Relaxed structures: Ca2Pd3AuSi4

One point defect at a time was put into Ca2Pd3AuSi4: Pd-on-Ca antisite; C interstitial. The perfect cell has 30 atoms. Its lattice was held, and the atoms relaxed.

Ca2Pd3AuSi4 (P-4m2), relaxed in PBEsol:
{"group": "P-4m2", "cell": {"a": 4.208, "c": 9.829}, "sites": [["Au", "1d", 0, 0, 0.5], ["Ca", "2g", 0, 0.5, 0.7517], ["Pd", "1a", 0, 0, 0], ["Pd", "1b", 0.5, 0.5, 0], ["Pd", "1c", 0.5, 0.5, 0.5], ["Si", "2g", 0, 0.5, 0.1248], ["Si", "2g", 0, 0.5, 0.3652]]}

A neutral Pd-on-Ca antisite in Ca2Pd3AuSi4 (P-4m2), 30-atom cell, relaxed in PBEsol:
30
Lattice="4.2085 4.2085 0 -4.2085 8.417 0 0 0 9.8288" pbc="T T T"
Pd -2.139 10.478 0.044
Pd -0.01 12.588 0.03
Pd 2.163 6.274 0.061
Si -2.074 4.196 1.216
Si 2.064 4.155 1.239
Si -2.097 8.371 1.218
Pd -0.227 2.97 2.448
Ca 0.025 6.288 2.437
Ca 0.027 10.468 2.43
Si -2.077 4.197 3.596
Si 2.074 4.157 3.553
Si -2.115 8.384 3.581
Pd 2.169 6.268 4.832
Pd 2.063 2.075 4.854
Pd -2.099 6.281 4.924
Au -0.006 8.396 4.908
Au -0.01 12.572 4.878
Au 0.025 4.203 4.996
Si 0.006 2.044 6.234
Si 0.056 6.308 6.222
Si -0.029 10.493 6.236
Ca -2.09 4.185 7.382
Ca 2.112 4.181 7.389
Ca -2.109 8.391 7.385
Si 0.009 2.054 8.58
Si 0.053 6.291 8.605
Si -0.031 10.497 8.611
Pd 0.016 4.195 9.768
Pd -2.1 6.289 9.803
Pd 0.014 8.385 9.825

A neutral C interstitial in Ca2Pd3AuSi4 (P-4m2), 30-atom cell, relaxed in PBEsol:
31
Lattice="4.2085 4.2085 0 -4.2085 8.417 0 0 0 9.8288" pbc="T T T"
Pd 0 4.273 0.071
Pd 2.104 6.377 0.061
Si -2.103 8.482 0.646
Si -2.079 4.245 1.28
Si 2.08 4.3 1.28
C -2.103 8.482 2.369
Ca -0.001 10.585 2.431
Ca 0.154 2.02 2.454
Ca -0.154 6.526 2.454
Si -2.103 4.262 3.587
Si 2.103 4.284 3.587
Si -2.104 8.482 4.094
Au 0 4.273 4.855
Pd 2.104 6.377 4.874
Pd 2.08 2.271 5.057
Au 4.089 4.284 5.053
Pd -2.081 6.276 5.056
Au 0.12 8.47 5.053
Si -0.046 2.213 6.266
Si 0.046 6.333 6.267
Si 0 10.585 6.316
Ca -2.052 4.233 7.394
Ca 2.052 4.313 7.394
Ca -2.104 8.481 7.382
Si -0.062 2.232 8.578
Si 0.062 6.313 8.578
Si -0.001 10.585 8.639
Pd 2.054 2.312 9.713
Pd 4.065 4.324 9.709
Pd -2.055 6.235 9.714
Pd 0.145 8.429 9.709
